Relaxed structures from a DFT study of BCl3 adsorbed on θ-TaN(0001), with a full layer of NH in the places of the next N

They can include metastable forms and reference structures, such as a clean host or a free molecule. Learned potentials proposed many of the starting structures, and made any amorphous part.

A slab (H12N48Ta48), relaxed in r2SCAN+rVV10 with the first 36 atoms held:
108
Lattice="10.1499 0 0 -5.0749 8.79 0 0 0 28" pbc="T T F"
Ta 0 0 5
Ta 5.075 0 5
Ta 2.537 1.465 5
Ta 7.612 1.465 5
Ta 0 2.93 5
Ta 5.075 2.93 5
Ta -2.537 4.395 5
Ta 2.537 4.395 5
Ta 0 5.86 5
Ta 5.075 5.86 5
Ta -2.537 7.325 5
Ta 2.537 7.325 5
N 3.383 0 6.44
N 8.458 0 6.44
N 0.846 1.465 6.44
N 5.921 1.465 6.44
N -1.692 2.93 6.44
N 3.383 2.93 6.44
N 0.846 4.395 6.44
N 5.921 4.395 6.44
N -1.692 5.86 6.44
N 3.383 5.86 6.44
N -4.229 7.325 6.44
N 0.846 7.325 6.44
Ta 0 0 7.88
Ta 5.075 0 7.88
Ta 2.537 1.465 7.88
Ta 7.612 1.465 7.88
Ta 0 2.93 7.88
Ta 5.075 2.93 7.88
Ta -2.537 4.395 7.88
Ta 2.537 4.395 7.88
Ta 0 5.86 7.88
Ta 5.075 5.86 7.88
Ta -2.537 7.325 7.88
Ta 2.537 7.325 7.88
N 3.383 0 9.314
N 0.845 1.464 9.313
N 5.92 1.465 9.314
N 3.383 2.93 9.313
N 8.457 2.928 9.314
N 0.847 4.393 9.312
N 5.92 4.395 9.313
N -1.692 5.861 9.312
N 3.384 5.859 9.313
N -4.23 7.325 9.315
N 0.846 7.327 9.312
N 3.382 8.789 9.313
Ta 5.074 0 10.772
Ta 2.537 1.466 10.77
Ta 7.612 1.463 10.771
Ta -0.003 2.927 10.77
Ta 5.075 2.932 10.771
Ta -2.537 4.394 10.768
Ta 2.537 4.396 10.767
Ta 0.003 5.86 10.76
Ta 5.08 5.861 10.773
Ta -2.537 7.326 10.769
Ta 2.535 7.323 10.77
Ta -5.074 8.787 10.771
N -1.679 5.854 12.141
N 0.841 1.464 12.18
N 5.917 1.461 12.183
N 3.381 2.935 12.174
N 8.454 2.928 12.176
N 0.838 4.395 12.174
N 5.929 4.399 12.182
N 3.385 5.866 12.183
N -4.219 7.32 12.181
N 0.841 7.323 12.175
N -1.689 8.786 12.181
N 3.379 8.778 12.18
Ta 5.064 0.014 13.643
Ta 7.604 1.433 13.643
Ta 2.535 1.485 13.637
Ta -0.011 2.928 13.637
Ta 5.065 2.935 13.637
Ta 2.535 4.401 13.637
Ta -0.004 5.838 13.626
Ta 5.083 5.86 13.641
Ta 2.537 7.304 13.637
Ta 5.057 8.785 13.636
Ta -2.499 4.413 13.674
Ta -2.501 7.299 13.688
N -1.706 5.87 14.8
N 3.368 0.051 14.871
N 0.843 1.454 14.872
N 5.919 1.485 14.877
N 3.382 2.934 14.87
N 8.448 2.894 14.87
N 0.852 4.382 14.87
N 5.902 4.389 14.871
N 3.387 5.856 14.88
N 5.892 7.341 14.871
N 3.373 8.774 14.885
N 0.776 7.417 15.102
H 0.079 6.906 15.66
H 1.49 7.704 15.771
H 3.33 0.028 15.883
H 8.554 0.033 15.891
H 0.854 1.46 15.884
H 5.909 1.498 15.889
H 3.391 2.922 15.882
H 8.411 2.926 15.881
H 0.843 4.371 15.882
H 5.934 4.393 15.883
H 3.423 5.834 15.891
H -4.221 7.346 15.883

A slab (BCl3H12N48Ta48), relaxed in rev-vdW-DF2 with the first 36 atoms held:
112
Lattice="10.1844 0 0 -5.0922 8.8199 0 0 0 32.1088" pbc="T T F"
Ta 0 0 5.017
Ta 5.092 0 5.017
Ta 2.546 1.47 5.017
Ta 7.638 1.47 5.017
Ta 0 2.94 5.017
Ta 5.092 2.94 5.017
Ta -2.546 4.41 5.017
Ta 2.546 4.41 5.017
Ta 0 5.88 5.017
Ta 5.092 5.88 5.017
Ta -2.546 7.35 5.017
Ta 2.546 7.35 5.017
N 3.394 0 6.462
N 8.487 0 6.462
N 0.849 1.47 6.462
N 5.941 1.47 6.462
N -1.698 2.94 6.462
N 3.395 2.94 6.462
N 0.849 4.41 6.462
N 5.941 4.41 6.462
N -1.698 5.88 6.462
N 3.394 5.88 6.462
N -4.243 7.35 6.462
N 0.849 7.35 6.462
Ta 0 0 7.907
Ta 5.092 0 7.907
Ta 2.546 1.47 7.907
Ta 7.638 1.47 7.907
Ta 0 2.94 7.907
Ta 5.092 2.94 7.907
Ta -2.546 4.41 7.907
Ta 2.546 4.41 7.907
Ta 0 5.88 7.907
Ta 5.092 5.88 7.907
Ta -2.546 7.35 7.907
Ta 2.546 7.35 7.907
N 8.486 -0.001 9.344
N 0.849 1.47 9.343
N 5.941 1.469 9.345
N -1.699 2.94 9.345
N 3.394 2.94 9.344
N 0.847 4.411 9.346
N 5.942 4.41 9.344
N -1.697 5.88 9.348
N 3.393 5.88 9.344
N 0.847 7.348 9.345
N -4.241 7.35 9.345
N -1.697 8.818 9.345
Ta 2.546 1.47 10.804
Ta 7.635 1.468 10.803
Ta -0.003 2.939 10.804
Ta 5.09 2.94 10.803
Ta 2.543 4.412 10.804
Ta 7.638 4.408 10.812
Ta -0.003 5.878 10.815
Ta 5.094 5.881 10.802
Ta -2.543 7.348 10.813
Ta 2.542 7.348 10.803
Ta -5.09 8.818 10.803
Ta 0 8.816 10.806
N 0.849 1.47 12.208
N 5.935 1.466 12.215
N 3.39 2.946 12.209
N 8.481 2.941 12.214
N 0.842 4.415 12.219
N 5.944 4.412 12.212
N -1.696 5.878 12.235
N 3.395 5.889 12.212
N -4.23 7.349 12.215
N 0.845 7.343 12.223
N -1.692 8.816 12.219
N 3.395 8.812 12.215
Ta 5.106 0.002 13.677
Ta 2.552 1.47 13.673
Ta 7.632 1.462 13.678
Ta -0.007 2.937 13.672
Ta 5.086 2.94 13.674
Ta -2.544 4.417 13.713
Ta 2.537 4.424 13.681
Ta -0.02 5.861 13.717
Ta 5.092 5.89 13.665
Ta -2.524 7.338 13.716
Ta 2.555 7.362 13.669
Ta -5.088 8.815 13.676
N 3.399 0.029 14.899
N 8.496 0.007 14.916
N 0.855 1.474 14.905
N 5.94 1.478 14.914
N 3.395 2.945 14.907
N 8.486 2.923 14.898
N 0.865 4.391 14.903
N 5.919 4.401 14.887
N 3.399 5.884 14.92
N 5.931 7.363 14.897
N -1.718 5.874 15.091
N 0.8 7.304 15.095
H 1.65 7.064 15.653
H 3.381 0.011 15.925
H 8.537 0.04 15.937
H 0.857 1.498 15.927
H 5.942 1.506 15.936
H 3.395 2.944 15.929
H -1.638 2.999 15.92
H 0.785 4.368 15.927
H 5.949 4.477 15.911
H 3.519 5.838 15.936
H 5.958 7.282 15.92
H 0.164 7.557 15.894
B -1.759 5.851 16.586
Cl -0.831 4.422 17.477
Cl 6.707 5.808 17.465
Cl -0.978 7.419 17.512

A slab (BCl3H12N48Ta48), relaxed in vdW-DF2 with the first 36 atoms held:
112
Lattice="10.427 0 0 -5.2135 9.03 0 0 0 32.8736" pbc="T T F"
Ta 0 0 5.137
Ta 5.214 0 5.137
Ta 2.606 1.505 5.137
Ta 7.82 1.505 5.137
Ta 0 3.01 5.137
Ta 5.214 3.01 5.137
Ta -2.606 4.515 5.137
Ta 2.606 4.515 5.137
Ta 0 6.02 5.137
Ta 5.213 6.02 5.137
Ta -2.606 7.525 5.137
Ta 2.606 7.525 5.137
N 3.475 0 6.616
N 8.689 0 6.616
N 0.869 1.505 6.616
N 6.083 1.505 6.616
N -1.738 3.01 6.616
N 3.475 3.01 6.616
N 0.869 4.515 6.616
N 6.083 4.515 6.616
N -1.738 6.02 6.616
N 3.475 6.02 6.616
N -4.345 7.525 6.616
N 0.869 7.525 6.616
Ta 0 0 8.095
Ta 5.214 0 8.095
Ta 2.606 1.505 8.095
Ta 7.82 1.505 8.095
Ta 0 3.01 8.095
Ta 5.214 3.01 8.095
Ta -2.606 4.515 8.095
Ta 2.606 4.515 8.095
Ta 0 6.02 8.095
Ta 5.213 6.02 8.095
Ta -2.606 7.525 8.095
Ta 2.606 7.525 8.095
N 8.689 -0.001 9.566
N 0.869 1.505 9.564
N 6.082 1.503 9.565
N 3.475 3.01 9.565
N 8.688 3.01 9.567
N 0.868 4.517 9.567
N 6.084 4.514 9.566
N -1.738 6.019 9.571
N 3.474 6.02 9.565
N -4.342 7.525 9.567
N 0.868 7.523 9.567
N -1.738 9.028 9.567
Ta 0.003 -0.001 11.062
Ta 2.606 1.506 11.061
Ta 7.818 1.502 11.062
Ta -0.003 3.011 11.061
Ta 5.212 3.009 11.06
Ta 2.605 4.518 11.061
Ta 7.82 4.512 11.073
Ta -0.001 6.021 11.075
Ta 5.216 6.02 11.06
Ta -2.604 7.523 11.071
Ta 2.606 7.524 11.065
Ta 0.001 9.024 11.062
N 0.868 1.51 12.499
N 6.074 1.497 12.502
N 3.47 3.018 12.499
N 8.682 3.008 12.506
N 0.861 4.522 12.507
N 6.086 4.511 12.502
N -1.736 6.016 12.534
N 3.477 6.024 12.501
N -4.333 7.524 12.502
N 0.868 7.517 12.513
N -1.734 9.028 12.51
N 3.477 9.028 12.505
Ta 2.61 1.51 14.003
Ta 7.804 1.487 14.01
Ta -0.013 3.022 13.995
Ta 5.204 2.999 13.998
Ta -2.6 4.522 14.048
Ta 2.594 4.533 14.007
Ta -0.038 6.024 14.046
Ta 5.224 6.024 13.993
Ta -2.585 7.508 14.047
Ta 2.624 7.532 14.011
Ta -5.203 9.029 14.003
Ta -0.021 9.028 13.996
N 3.464 0.032 15.236
N 8.711 0.011 15.249
N 0.867 1.519 15.238
N 3.473 3.018 15.242
N 8.683 2.985 15.233
N 0.886 4.508 15.237
N 6.058 4.493 15.222
N 3.501 6.014 15.244
N 6.066 7.542 15.229
N 6.072 1.497 15.256
N -1.753 6.021 15.447
N 1.011 7.453 15.498
H 0.7 8.231 16.098
H 6.066 4.562 16.239
H 1.115 6.732 16.215
H 6.069 7.476 16.247
H 8.725 0.023 16.266
H 0.856 1.534 16.256
H 6.062 1.576 16.271
H -1.686 3.033 16.25
H 3.474 3.025 16.259
H 0.808 4.421 16.25
H 3.555 6.002 16.26
H -1.746 9.024 16.256
B -1.778 6.023 16.958
Cl 6.901 5.967 17.842
Cl -0.843 4.542 17.855
Cl -0.964 7.582 17.874

A slab (H12N48Ta48), relaxed in vdW-DF2 with the first 36 atoms held:
108
Lattice="10.427 0 0 -5.2135 9.03 0 0 0 32.8736" pbc="T T F"
Ta 0 0 5.137
Ta 5.214 0 5.137
Ta 2.606 1.505 5.137
Ta 7.82 1.505 5.137
Ta 0 3.01 5.137
Ta 5.214 3.01 5.137
Ta -2.606 4.515 5.137
Ta 2.606 4.515 5.137
Ta 0 6.02 5.137
Ta 5.213 6.02 5.137
Ta -2.606 7.525 5.137
Ta 2.606 7.525 5.137
N 3.475 0 6.616
N 8.689 0 6.616
N 0.869 1.505 6.616
N 6.083 1.505 6.616
N -1.738 3.01 6.616
N 3.475 3.01 6.616
N 0.869 4.515 6.616
N 6.083 4.515 6.616
N -1.738 6.02 6.616
N 3.475 6.02 6.616
N -4.345 7.525 6.616
N 0.869 7.525 6.616
Ta 0 0 8.095
Ta 5.214 0 8.095
Ta 2.606 1.505 8.095
Ta 7.82 1.505 8.095
Ta 0 3.01 8.095
Ta 5.214 3.01 8.095
Ta -2.606 4.515 8.095
Ta 2.606 4.515 8.095
Ta 0 6.02 8.095
Ta 5.213 6.02 8.095
Ta -2.606 7.525 8.095
Ta 2.606 7.525 8.095
N 3.475 0 9.568
N 0.868 1.503 9.566
N 6.082 1.505 9.568
N 3.476 3.01 9.566
N 8.688 3.008 9.568
N 0.87 4.513 9.565
N 6.082 4.515 9.566
N -1.738 6.021 9.564
N 3.476 6.019 9.567
N -4.345 7.525 9.568
N 0.869 7.527 9.565
N 3.475 9.028 9.566
Ta 5.213 0 11.068
Ta 2.607 1.506 11.065
Ta 7.819 1.503 11.065
Ta -0.003 3.007 11.065
Ta 5.213 3.012 11.066
Ta -2.606 4.514 11.062
Ta 2.607 4.516 11.061
Ta 0.003 6.021 11.053
Ta 5.218 6.021 11.068
Ta -2.606 7.526 11.063
Ta 2.603 7.524 11.065
Ta 5.214 9.027 11.066
N 0.865 1.503 12.512
N 6.079 1.501 12.516
N 3.473 3.015 12.505
N 8.685 3.008 12.507
N 0.861 4.515 12.504
N 6.09 4.52 12.514
N -1.722 6.013 12.463
N 3.476 6.026 12.515
N -4.335 7.52 12.512
N 0.864 7.523 12.506
N -1.734 9.026 12.514
N 3.471 9.018 12.512
Ta 5.201 0.014 14.023
Ta 2.605 1.528 14.009
Ta 7.811 1.472 14.016
Ta -0.011 3.008 14.009
Ta 5.203 3.016 14.009
Ta -2.566 4.535 14.047
Ta 2.602 4.523 14.009
Ta -0.007 5.992 13.996
Ta 5.222 6.021 14.015
Ta 2.606 7.502 14.01
Ta 5.194 9.025 14.009
Ta -2.565 7.494 14.066
N -1.75 6.029 15.182
N 3.454 0.052 15.261
N 0.867 1.493 15.259
N 6.08 1.53 15.267
N 3.474 3.016 15.259
N 8.678 2.975 15.258
N 0.874 4.502 15.258
N 6.065 4.51 15.259
N 3.48 6.016 15.269
N 6.056 7.542 15.26
N 3.466 9.013 15.274
N 0.803 7.649 15.549
H 0.124 7.126 16.117
H 1.478 7.996 16.231
H 3.419 0.03 16.278
H 8.772 0.019 16.286
H 0.875 1.493 16.277
H 6.072 1.547 16.284
H 3.479 3.006 16.276
H 8.65 3.001 16.275
H 0.867 4.491 16.276
H 6.09 4.512 16.276
H 3.5 5.998 16.285
H -4.343 7.548 16.277
